Relaxed structures from a DFT study of an O vacancy near the interface of SiO2 on Si0.75Ge0.25(001) strained to Si

They can include metastable forms and reference structures, such as a clean host or a free molecule. Learned potentials proposed many of the starting structures, and made any amorphous part.

A reaction's end (FGe20H7O68Si113), relaxed in r2SCAN:
209
Lattice="10.8886 0 0 0 10.8886 0 0.5327 0.1803 30.2467" pbc="T T T"
O 2.815 8.216 0.141
O 8.329 2.724 0.245
Si 4.422 4.121 0.646
Si 1.659 7.117 0.586
Si 3.938 9.337 0.617
Si 1.288 1.311 0.719
Si 9.153 9.119 0.744
Si 7.258 1.577 0.764
Si 9.443 3.797 0.829
Si 7.46 7.396 0.754
Si 2.82 5.431 1.834
Si 5.584 8.224 1.931
Si 2.833 0.058 1.966
Si 8.325 5.543 1.963
Si 0.104 8.218 1.965
Si 5.695 2.78 2.064
Si 8.302 10.865 2.093
Si 0.049 2.636 2.179
Si 4.207 6.796 3.248
Si 4.218 1.421 3.326
Si 1.505 4.096 3.314
Si 1.475 9.574 3.339
Si 7.007 4.171 3.399
Si 9.703 6.825 3.372
Si 6.854 9.571 3.4
Si 9.617 1.3 3.517
Si 2.874 8.191 4.647
Si 2.877 2.783 4.705
Ge 5.534 5.47 4.736
Si 8.298 8.208 4.703
Ge 5.512 0.04 4.786
Si 8.316 2.776 4.78
Ge 0.144 5.432 4.757
Ge 0.128 10.842 4.836
Ge 1.52 1.419 6.145
Si 4.188 4.105 6.15
Ge 1.538 6.856 6.126
Ge 6.943 6.863 6.139
Si 4.155 9.52 6.135
Ge 6.93 1.431 6.173
Si 9.665 4.082 6.177
Si 9.609 9.501 6.183
Si 5.544 2.783 7.539
Si 2.867 5.47 7.541
Si 8.301 5.453 7.513
Si 5.543 8.216 7.524
Si 11.002 8.176 7.522
Si 2.844 10.896 7.524
Si 8.292 10.908 7.543
Si 11.015 2.748 7.555
Si 4.181 1.408 8.861
Si 9.636 1.394 8.914
Si 1.508 4.092 8.895
Si 6.943 4.108 8.889
Si 9.647 6.817 8.872
Si 4.203 6.857 8.909
Si 1.474 9.537 8.877
Si 6.912 9.558 8.893
Si 8.292 8.183 10.217
Si 2.877 2.758 10.269
Si 8.289 2.772 10.283
Ge 10.991 5.43 10.267
Ge 5.571 5.462 10.286
Si 2.845 8.231 10.271
Ge 5.52 10.942 10.261
Ge 10.993 10.878 10.288
Si 9.591 9.497 11.641
Ge 1.53 1.383 11.678
Ge 6.884 1.444 11.7
Si 4.215 4.091 11.687
Si 9.634 4.094 11.697
Ge 1.503 6.821 11.664
Ge 6.976 6.851 11.697
Si 4.155 9.61 11.676
Si 11.017 2.736 13.016
Si 2.9 5.457 13.05
Si 10.931 8.133 13.006
Si 5.552 8.275 12.97
Si 8.219 10.851 12.98
Si 8.319 5.449 13.119
Si 5.53 2.809 13.163
Si 2.856 10.934 13.158
Si 9.597 1.322 14.244
Si 4.255 6.933 14.33
Si 1.41 9.449 14.331
Si 1.528 4.066 14.364
Si 6.865 9.558 14.415
Si 6.948 4.153 14.533
Si 9.642 6.832 14.503
Si 4.18 1.473 14.587
Si 10.886 10.789 15.577
Si 8.363 2.661 15.716
Si 2.793 8.148 15.711
Ge 11.103 5.422 15.792
Ge 5.712 5.789 15.831
Si 8.248 8.247 15.793
Si 2.994 3.058 15.939
Ge 5.577 10.94 15.908
O 1.058 0.897 16.333
Si 10.073 3.641 16.975
Si 4.022 4.802 17.066
Si 1.976 6.406 17.073
Si 3.948 9.626 17.085
Si 9.43 9.76 17.072
Si 7.298 1.164 17.18
O 2.312 2.659 17.439
Si 0.806 2.035 17.458
Ge 6.92 7.204 17.483
O 8.383 10.902 17.695
H 3.012 10.543 17.793
H 9.632 4.012 18.333
O 4.921 4.097 18.264
O 10.166 8.881 18.267
O 6.705 2.067 18.411
O 1.232 6.966 18.486
Si 5.322 8.58 18.607
O 11.21 1.281 18.804
Si 6.196 3.483 19.04
O 7.467 4.51 19.107
O 9.601 6.394 19.121
Si 10.719 7.584 19.084
Si 8.006 6.04 19.338
O 5.936 9.848 19.472
F 2.885 5.205 19.638
H 2.258 5.902 19.606
O 4.693 7.548 19.733
Si 10.888 1.228 20.381
O 5.698 3.197 20.537
O 11.101 8.095 20.572
O 9.29 1.117 20.706
O 7.779 6.349 20.932
O 0.678 10.745 20.939
O 4.657 0.81 20.995
O 0.583 2.578 21.023
Si 5.61 10.402 20.967
O 3.171 2.916 21.343
Si 4.524 7.656 21.35
Si 4.67 2.366 21.455
Si 10.932 9.379 21.545
O 7.014 10.831 21.627
O 3.017 7.191 21.725
Si 8.586 0.165 21.828
O 4.846 9.2 21.758
O 9.339 9.617 21.769
Si 1.71 3.293 21.927
O 1.482 4.918 21.864
O 5.542 6.699 22.152
Si 7.037 6.135 22.367
Si 2.347 6.037 22.651
O 7.006 4.575 22.82
O 0.773 9.1 22.948
O 5.251 2.536 22.959
O 8.809 0.832 23.277
O 1.488 2.717 23.418
O 3.541 5.221 23.372
O 7.728 6.983 23.567
Si 6.257 3.499 23.786
O 1.453 6.725 23.801
H 1.956 3.129 24.151
Si 0.684 8.087 24.199
O 10.047 7.721 24.496
O 7.297 2.553 24.577
Si 8.141 1.18 24.7
O 5.411 4.324 24.899
Si 3.992 5.086 24.909
Si 8.59 7.222 24.918
O 7.194 10.818 25.158
O 1.336 8.765 25.492
O 2.81 4.188 25.574
O 4.121 6.547 25.572
O 9.361 1.433 25.73
O 8.703 5.816 25.731
O 7.965 8.377 25.881
O 5.446 8.843 25.964
Si 6.896 9.567 26.153
H 2.898 10.642 26.151
O 0.778 2.715 26.401
Si 4.559 7.665 26.659
Si 2.167 9.485 26.675
Si 10.171 2.247 26.861
Si 2.058 3.58 26.87
O 9.353 3.614 27.193
Si 8.968 5.194 27.205
O 3.233 8.383 27.254
O 3.12 2.622 27.616
O 5.277 4.185 27.662
O 6.945 10.192 27.655
O 1.65 4.811 27.822
O 5.412 6.866 27.794
O 1.129 9.993 27.811
O 10.19 6.037 27.891
O 5.4 1.474 27.96
O 10.355 1.21 28.099
O 7.609 5.369 28.057
Si 4.584 2.836 28.263
Si 6.029 5.468 28.342
Si 6.167 0.252 28.714
Si 0.58 5.557 28.774
Si 11.034 10.799 28.809
O 9.927 9.771 29.412
O 1.366 6.769 29.503
O 5.098 10.223 29.52
H 7.715 7.341 29.564
O 7.227 0.948 29.708
O 10.908 4.484 29.836
O 4.452 3.12 29.853
O 5.785 5.377 29.949
H 2.351 2.441 29.986
O 0.951 0.387 30.121

A reaction's end (FGe20H7O68Si113), relaxed in r2SCAN:
209
Lattice="10.8886 0 0 0 10.8886 0 0.5327 0.1803 30.2467" pbc="T T T"
O 2.808 8.215 0.16
O 8.321 2.725 0.251
Si 4.398 4.126 0.638
Si 1.653 7.116 0.601
Si 3.927 9.338 0.638
Si 1.277 1.299 0.715
Si 9.138 9.121 0.75
Si 7.243 1.581 0.766
Si 9.437 3.796 0.837
Si 7.445 7.398 0.761
Si 2.809 5.431 1.85
Si 5.574 8.223 1.948
Si 2.818 0.059 1.978
Si 8.313 5.542 1.966
Si 0.09 8.219 1.969
Si 5.675 2.784 2.058
Si 8.286 10.867 2.099
Si 0.039 2.626 2.182
Si 4.207 1.423 3.332
Si 1.494 4.09 3.322
Si 4.196 6.795 3.264
Si 1.46 9.573 3.347
Si 6.991 4.171 3.399
Si 9.69 6.824 3.377
Si 6.845 9.571 3.413
Si 9.604 1.298 3.525
Si 2.868 2.781 4.716
Ge 5.526 5.467 4.748
Si 2.861 8.194 4.658
Si 8.289 8.206 4.714
Ge 5.5 0.043 4.795
Si 8.301 2.778 4.784
Ge 0.129 5.432 4.762
Ge 0.117 10.841 4.846
Ge 1.521 6.859 6.132
Si 4.143 9.523 6.145
Ge 1.51 1.417 6.156
Ge 6.92 1.434 6.183
Si 4.182 4.101 6.163
Si 9.651 4.083 6.183
Ge 6.935 6.861 6.15
Si 9.601 9.497 6.194
Si 2.853 5.472 7.539
Si 8.292 5.452 7.529
Si 5.533 8.217 7.531
Si 10.993 8.178 7.542
Si 2.836 10.898 7.54
Si 8.284 10.907 7.547
Si 11.003 2.749 7.561
Si 5.538 2.781 7.56
Si 4.175 1.406 8.885
Si 9.626 1.392 8.919
Si 1.501 4.096 8.895
Si 6.939 4.108 8.914
Si 9.636 6.816 8.891
Si 4.185 6.856 8.908
Si 1.467 9.542 8.899
Si 6.906 9.56 8.896
Si 8.276 8.188 10.23
Si 2.868 2.772 10.277
Si 8.287 2.758 10.303
Ge 10.989 5.425 10.276
Ge 5.545 5.465 10.29
Si 2.843 8.23 10.284
Ge 5.524 10.935 10.279
Ge 10.985 10.893 10.307
Si 9.576 9.509 11.648
Ge 1.524 1.411 11.692
Ge 6.878 1.438 11.731
Si 4.207 4.092 11.71
Si 9.647 4.075 11.708
Ge 1.501 6.817 11.672
Ge 6.934 6.861 11.697
Si 4.167 9.595 11.694
Si 10.922 8.138 12.991
Si 5.543 8.271 13.037
Si 8.216 10.849 13.018
Si 11.036 2.751 13.08
Si 8.273 5.421 13.059
Si 2.901 5.467 13.075
Si 2.88 10.96 13.132
Si 5.515 2.805 13.193
Si 9.59 1.328 14.285
Si 1.425 9.493 14.261
Si 1.556 4.111 14.436
Si 9.567 6.813 14.402
Si 4.227 6.926 14.402
Si 6.944 4.158 14.539
Si 6.864 9.57 14.481
Si 4.173 1.462 14.628
Si 10.921 10.777 15.557
Ge 10.97 5.456 15.723
Si 2.766 8.242 15.686
Si 8.327 2.651 15.76
Si 8.257 8.184 15.781
Ge 5.716 5.786 15.876
Si 3.004 3.038 16.026
Ge 5.588 10.97 16.001
O 1.072 0.899 16.33
Si 10.06 3.654 16.953
Si 1.648 6.657 16.974
Si 9.509 9.654 17.025
H 2.682 5.616 17.119
Si 3.962 9.614 17.134
Si 4.524 4.342 17.204
Si 7.411 1.089 17.285
Si 0.767 2.03 17.451
O 2.261 2.676 17.497
Ge 6.973 7.148 17.525
O 8.455 10.766 17.596
O 5.729 3.373 17.738
H 3.048 10.511 17.897
H 9.708 4.063 18.321
O 10.115 8.895 18.344
O 1.166 7.112 18.47
F 3.983 4.899 18.612
Si 5.375 8.547 18.62
O 11.125 1.251 18.765
O 7.285 1.772 18.78
Si 6.62 3.219 19.079
O 9.634 6.41 19.243
Si 10.704 7.634 19.178
O 7.698 4.42 19.257
Si 8.061 6.005 19.414
O 5.992 9.84 19.452
O 4.772 7.542 19.774
Si 10.889 1.273 20.361
O 5.715 3.204 20.398
O 11.109 8.155 20.652
O 9.317 1.208 20.772
O 4.674 0.832 20.898
O 0.634 2.65 20.884
Si 5.649 10.436 20.926
O 7.733 6.388 20.969
O 0.693 10.812 20.957
O 3.214 2.978 21.203
Si 4.693 2.39 21.345
Si 4.556 7.71 21.375
O 1.575 5.006 21.62
Si 10.942 9.461 21.59
O 7.024 10.911 21.608
O 3.033 7.304 21.724
Si 1.755 3.385 21.775
O 4.897 9.255 21.755
O 9.346 9.693 21.797
Si 8.591 0.236 21.854
O 5.52 6.741 22.23
Si 7.014 6.162 22.408
Si 2.318 6.108 22.543
O 6.989 4.592 22.828
O 5.248 2.566 22.858
O 0.765 9.206 23.009
O 8.776 0.883 23.315
O 1.499 2.861 23.279
O 3.458 5.272 23.334
O 7.717 6.993 23.607
O 1.328 6.731 23.653
Si 6.205 3.511 23.76
H 1.95 3.27 24.025
Si 0.659 8.102 24.181
O 10.018 7.786 24.512
O 7.206 2.558 24.594
Si 8.081 1.204 24.727
O 5.321 4.329 24.845
Si 3.918 5.119 24.865
Si 8.582 7.247 24.949
O 7.154 10.823 25.167
O 2.739 4.219 25.533
O 1.373 8.66 25.499
O 4.066 6.565 25.559
O 9.286 1.466 25.773
O 8.724 5.838 25.755
O 7.942 8.386 25.917
O 5.421 8.841 25.955
H 2.848 10.621 26.122
Si 6.863 9.572 26.164
O 0.745 2.71 26.382
Si 4.534 7.666 26.653
Si 2.146 9.457 26.671
Si 2.022 3.589 26.838
Si 10.144 2.26 26.879
O 9.355 3.639 27.23
Si 8.965 5.216 27.232
O 3.232 8.396 27.286
O 3.105 2.645 27.573
O 5.281 4.179 27.647
O 6.907 10.195 27.666
O 1.615 4.81 27.806
O 5.394 6.857 27.773
O 1.084 9.973 27.782
O 10.174 6.062 27.935
O 5.362 1.472 27.968
O 10.349 1.215 28.108
O 7.596 5.386 28.066
Si 4.558 2.846 28.247
Si 6.014 5.468 28.335
Si 6.14 0.26 28.726
Si 0.574 5.558 28.787
Si 11.019 10.791 28.803
O 9.908 9.776 29.418
O 1.379 6.758 29.511
O 5.083 10.232 29.545
H 7.691 7.349 29.573
O 7.21 0.963 29.704
O 4.411 3.142 29.835
O 10.912 4.481 29.851
O 5.758 5.384 29.941
H 2.335 2.433 29.982
O 0.963 0.364 30.106

A reaction's end (FGe20H7O68Si113), relaxed in r2SCAN:
209
Lattice="10.8886 0 0 0 10.8886 0 0.5327 0.1803 30.2467" pbc="T T T"
O 2.819 8.209 0.144
O 8.333 2.719 0.246
Si 4.42 4.117 0.642
Si 1.662 7.111 0.586
Si 3.942 9.331 0.619
Si 1.29 1.302 0.715
Si 9.155 9.115 0.743
Si 7.259 1.572 0.762
Si 9.447 3.792 0.829
Si 7.462 7.391 0.755
Si 2.821 5.425 1.836
Si 5.588 8.218 1.934
Si 2.834 0.052 1.965
Si 8.328 5.537 1.964
Si 0.106 8.213 1.964
Si 5.695 2.776 2.06
Si 8.303 10.86 2.093
Si 0.053 2.629 2.178
Si 4.21 6.789 3.25
Si 4.221 1.415 3.325
Si 1.508 4.089 3.315
Si 1.478 9.567 3.339
Si 7.008 4.165 3.398
Si 9.707 6.819 3.373
Si 6.858 9.565 3.402
Si 9.62 1.293 3.516
Si 2.877 8.184 4.648
Si 2.881 2.776 4.707
Ge 5.537 5.463 4.738
Si 8.302 8.202 4.706
Ge 5.515 0.034 4.786
Si 8.318 2.77 4.779
Ge 0.147 5.426 4.759
Ge 0.131 10.835 4.836
Ge 1.523 1.412 6.147
Ge 1.543 6.849 6.127
Ge 6.948 6.856 6.14
Si 4.159 9.513 6.136
Ge 6.934 1.425 6.173
Si 4.193 4.098 6.154
Si 9.668 4.074 6.177
Si 9.613 9.494 6.187
Si 5.55 2.775 7.543
Si 8.306 5.445 7.515
Si 2.872 5.464 7.545
Si 5.547 8.21 7.525
Si 11.008 8.169 7.525
Si 2.848 10.888 7.525
Si 8.295 10.902 7.546
Si 11.018 2.74 7.557
Si 4.186 1.399 8.863
Si 9.64 1.388 8.919
Si 1.512 4.084 8.896
Si 6.95 4.101 8.894
Si 9.654 6.807 8.874
Si 4.209 6.852 8.914
Si 1.479 9.53 8.881
Si 6.916 9.552 8.895
Si 8.299 8.177 10.214
Si 2.881 2.749 10.269
Si 8.297 2.768 10.291
Ge 10.998 5.421 10.271
Ge 5.578 5.455 10.291
Si 2.85 8.225 10.278
Ge 5.522 10.933 10.265
Ge 10.997 10.871 10.292
Si 9.596 9.486 11.643
Ge 1.534 1.377 11.681
Ge 6.887 1.438 11.701
Si 4.217 4.082 11.687
Si 9.645 4.087 11.709
Ge 1.51 6.811 11.669
Ge 6.987 6.846 11.697
Si 4.158 9.605 11.688
Si 11.029 2.726 13.031
Si 10.936 8.121 13.011
Si 5.561 8.265 12.971
Si 8.223 10.843 12.977
Si 2.908 5.446 13.056
Si 8.334 5.452 13.126
Si 5.532 2.804 13.163
Si 2.852 10.93 13.169
Si 9.604 1.304 14.245
Si 4.268 6.919 14.331
Si 1.414 9.43 14.34
Si 1.535 4.065 14.384
Si 6.873 9.551 14.412
Si 6.958 4.148 14.522
Si 9.66 6.828 14.525
Si 4.182 1.472 14.594
Si 10.883 10.766 15.589
Si 8.368 2.659 15.699
Si 2.801 8.122 15.708
Ge 11.126 5.42 15.826
Ge 5.738 5.784 15.831
Si 8.265 8.26 15.799
Ge 5.573 10.927 15.898
Si 3.014 3.07 15.96
O 1.073 0.892 16.309
Si 10.063 3.635 16.979
Si 4.037 4.847 17.084
Si 1.977 6.431 17.137
Si 3.946 9.613 17.076
Si 9.409 9.785 17.111
Si 7.271 1.187 17.153
Si 0.771 2.002 17.442
O 2.3 2.628 17.468
Ge 6.933 7.214 17.479
O 8.356 10.94 17.694
H 3.009 10.533 17.779
O 6.634 2.116 18.343
H 9.619 3.976 18.342
O 4.85 4.173 18.369
O 1.201 7.127 18.421
O 10.077 8.931 18.352
H 2.161 3.712 18.627
Si 5.324 8.577 18.599
O 11.202 1.251 18.795
Si 6.175 3.514 19.042
O 7.453 4.528 19.08
O 9.607 6.397 19.103
Si 10.702 7.614 19.1
F 1.82 4.421 19.168
Si 8.017 6.049 19.333
O 5.931 9.85 19.463
O 4.714 7.529 19.72
Si 10.886 1.204 20.38
O 5.747 3.174 20.547
O 11.068 8.077 20.607
O 9.287 1.105 20.699
O 7.793 6.338 20.931
O 0.672 10.721 20.933
O 4.655 0.806 20.997
O 0.596 2.539 21.025
Si 5.609 10.398 20.961
O 3.199 2.94 21.263
Si 4.533 7.649 21.336
Si 4.683 2.364 21.447
Si 10.921 9.37 21.565
O 7.01 10.831 21.621
O 3.029 7.186 21.7
O 4.85 9.192 21.747
Si 8.58 0.169 21.833
O 1.512 4.913 21.818
O 9.332 9.623 21.807
Si 1.737 3.294 21.877
O 5.552 6.694 22.14
Si 7.045 6.129 22.364
Si 2.347 6.036 22.616
O 7.006 4.569 22.822
O 5.23 2.547 22.961
O 0.772 9.11 22.968
O 8.791 0.862 23.271
O 1.57 2.713 23.376
O 3.541 5.231 23.359
O 7.731 6.977 23.567
Si 6.244 3.505 23.789
O 1.441 6.714 23.763
H 2.018 3.154 24.104
Si 0.686 8.072 24.197
O 10.05 7.707 24.501
O 7.273 2.555 24.591
Si 8.129 1.188 24.701
O 5.402 4.339 24.896
Si 3.981 5.099 24.898
Si 8.59 7.217 24.919
O 7.193 10.817 25.154
O 1.347 8.721 25.502
O 2.802 4.197 25.563
O 4.106 6.557 25.569
O 9.352 1.438 25.729
O 8.696 5.812 25.736
O 7.967 8.376 25.877
O 5.448 8.841 25.96
Si 6.896 9.565 26.149
H 2.882 10.631 26.133
O 0.775 2.712 26.392
Si 4.56 7.666 26.658
Si 2.165 9.472 26.673
Si 10.17 2.245 26.858
Si 2.056 3.579 26.857
O 9.356 3.613 27.198
Si 8.968 5.192 27.209
O 3.243 8.389 27.267
O 3.122 2.623 27.602
O 5.283 4.178 27.659
O 6.945 10.19 27.652
O 1.648 4.806 27.817
O 5.417 6.86 27.785
O 1.124 9.984 27.805
O 10.19 6.036 27.894
O 5.395 1.468 27.961
O 10.358 1.204 28.093
O 7.612 5.364 28.066
Si 4.582 2.833 28.257
Si 6.03 5.463 28.34
Si 6.168 0.248 28.713
Si 0.582 5.553 28.772
Si 11.033 10.793 28.804
O 9.925 9.767 29.411
O 1.371 6.762 29.502
O 5.104 10.216 29.523
H 7.716 7.336 29.566
O 7.229 0.947 29.705
O 4.446 3.119 29.848
O 10.912 4.48 29.836
O 5.779 5.376 29.947
H 2.352 2.432 29.981
O 0.953 0.379 30.117

A reaction's end (FGe20H7O68Si113), relaxed in r2SCAN:
209
Lattice="10.8886 0 0 0 10.8886 0 0.5327 0.1803 30.2467" pbc="T T T"
O 8.347 2.698 0.25
O 2.835 8.186 0.154
Si 4.427 4.105 0.638
Si 1.678 7.091 0.598
Si 3.955 9.309 0.63
Si 1.301 1.271 0.713
Si 9.163 9.094 0.746
Si 7.269 1.555 0.764
Si 9.463 3.767 0.837
Si 7.473 7.368 0.757
Si 2.834 5.404 1.846
Si 5.601 8.192 1.941
Si 2.844 0.028 1.971
Si 8.341 5.514 1.964
Si 0.115 8.192 1.966
Si 5.702 2.758 2.055
Si 8.31 10.838 2.095
Si 0.066 2.597 2.181
Si 4.233 1.392 3.324
Si 1.522 4.06 3.318
Si 4.224 6.763 3.259
Si 1.489 9.541 3.344
Si 7.022 4.139 3.395
Si 9.719 6.795 3.374
Si 6.87 9.539 3.408
Si 9.632 1.264 3.521
Si 2.895 2.748 4.71
Ge 5.555 5.433 4.742
Si 2.889 8.158 4.654
Si 8.315 8.174 4.709
Si 8.329 2.744 4.779
Ge 0.157 5.399 4.758
Ge 0.142 10.807 4.843
Ge 5.524 10.898 4.787
Ge 1.552 6.82 6.129
Ge 6.963 6.827 6.144
Si 4.171 9.487 6.14
Ge 1.538 1.382 6.15
Ge 6.945 1.398 6.173
Si 9.681 4.046 6.178
Si 4.214 4.063 6.154
Si 9.626 9.463 6.192
Si 2.89 5.43 7.533
Si 8.321 5.416 7.52
Si 11.02 8.138 7.534
Si 5.561 8.18 7.526
Si 2.86 10.858 7.532
Si 8.305 10.874 7.542
Si 0.144 2.712 7.556
Si 5.564 2.74 7.554
Si 4.202 1.357 8.877
Si 9.65 1.357 8.912
Si 1.543 4.048 8.887
Si 6.966 4.07 8.899
Si 4.215 6.819 8.904
Si 9.67 6.771 8.885
Si 1.49 9.503 8.891
Si 6.932 9.523 8.893
Si 8.313 8.153 10.217
Si 2.891 2.707 10.276
Si 8.318 2.733 10.292
Ge 5.579 5.425 10.28
Ge 11.042 5.386 10.262
Si 2.864 8.189 10.277
Ge 10.999 10.846 10.296
Ge 5.536 10.884 10.281
Ge 1.534 1.341 11.696
Ge 6.909 1.396 11.699
Si 4.228 4.048 11.681
Si 9.704 4.04 11.688
Ge 1.526 6.788 11.681
Ge 6.974 6.831 11.677
Si 4.167 9.547 11.703
Si 9.611 9.458 11.656
Si 8.382 5.444 13.018
Si 10.959 8.102 13.031
Si 5.557 8.213 13.018
Si 8.233 10.805 12.995
Si 11.051 2.686 13.078
Si 5.542 2.76 13.144
Si 2.926 5.415 13.059
Si 2.837 10.86 13.164
Si 9.633 1.223 14.287
Si 1.569 4.064 14.413
Si 7.067 4.113 14.382
Si 4.298 6.821 14.391
Si 1.438 9.365 14.415
Si 6.876 9.521 14.44
Si 4.153 1.411 14.542
Si 9.627 6.808 14.485
Si 8.38 2.654 15.649
Ge 5.931 5.69 15.737
Si 10.905 10.7 15.695
Ge 11.048 5.391 15.786
Si 2.844 8.035 15.785
Si 8.281 8.24 15.831
Si 3.034 2.981 15.946
Ge 5.528 10.911 15.88
O 1.078 0.895 16.325
Si 10.053 3.609 16.973
Si 4.395 4.548 16.956
Si 7.192 1.256 17.079
Si 3.948 9.588 17.111
H 3.49 5.688 17.211
Si 1.484 6.718 17.219
Si 9.306 9.832 17.196
O 2.317 2.666 17.442
Si 0.815 2.029 17.456
Ge 6.93 7.157 17.485
O 8.273 0.149 17.572
H 2.985 10.495 17.796
O 0.579 7.867 17.941
H 9.609 4.009 18.319
O 6.723 2.075 18.406
O 5.017 4.08 18.392
F 1.884 5.863 18.523
Si 5.339 8.551 18.619
O 9.486 9.171 18.703
O 11.217 1.235 18.781
Si 6.304 3.455 19.129
Si 10.393 7.898 19.146
O 7.564 4.485 19.187
O 9.565 6.494 19.204
Si 7.994 6.048 19.394
O 5.96 9.833 19.46
O 4.752 7.523 19.768
Si 10.924 1.266 20.368
O 5.837 3.136 20.624
O 11.086 8.217 20.573
O 9.334 1.179 20.72
O 0.65 2.644 20.907
O 4.681 0.796 21.006
O 7.734 6.358 20.981
Si 5.66 10.403 20.954
O 0.732 10.829 21.003
O 3.25 2.952 21.255
Si 4.562 7.673 21.379
Si 4.718 2.347 21.475
O 1.6 4.975 21.65
Si 10.977 9.467 21.605
O 7.061 10.867 21.584
O 3.039 7.276 21.739
Si 8.614 0.246 21.847
Si 1.779 3.357 21.805
O 4.931 9.205 21.777
O 9.398 9.718 21.888
O 5.518 6.683 22.216
Si 7.016 6.123 22.421
Si 2.343 6.074 22.569
O 6.996 4.561 22.871
O 5.219 2.529 23.007
O 0.84 9.135 22.984
O 8.752 0.97 23.278
O 1.514 2.827 23.307
O 3.494 5.245 23.352
O 7.71 6.975 23.612
O 1.358 6.68 23.692
Si 6.218 3.504 23.836
H 1.978 3.226 24.051
Si 0.684 8.063 24.181
O 10.03 7.768 24.47
Si 8.104 1.209 24.73
O 7.224 2.567 24.682
O 5.359 4.366 24.905
Si 3.936 5.119 24.89
Si 8.601 7.23 24.938
O 7.198 10.803 25.146
O 2.766 4.2 25.548
O 1.37 8.634 25.509
O 4.053 6.575 25.567
O 8.757 5.824 25.745
O 9.333 1.435 25.757
O 7.976 8.372 25.912
O 5.454 8.828 25.951
H 2.841 10.611 26.086
Si 6.897 9.559 26.152
O 0.771 2.689 26.392
Si 4.552 7.666 26.656
Si 2.155 9.449 26.662
Si 2.046 3.568 26.849
Si 10.167 2.239 26.876
O 9.37 3.616 27.216
Si 8.985 5.196 27.221
O 3.258 8.412 27.286
O 3.125 2.619 27.584
O 5.294 4.16 27.655
O 6.94 10.188 27.651
O 1.64 4.79 27.814
O 5.406 6.842 27.771
O 1.101 9.969 27.778
O 10.192 6.035 27.935
O 5.385 1.452 27.971
O 7.611 5.368 28.048
O 10.359 1.199 28.112
Si 4.58 2.823 28.254
Si 6.03 5.452 28.331
Si 6.168 0.237 28.721
Si 0.593 5.535 28.789
Si 11.034 10.775 28.802
O 9.928 9.751 29.414
O 1.395 6.739 29.511
O 5.117 10.199 29.536
H 7.723 7.317 29.568
O 7.236 0.938 29.702
O 4.437 3.116 29.843
O 10.936 4.455 29.852
O 5.784 5.364 29.939
H 2.361 2.403 29.979
O 0.976 0.343 30.107
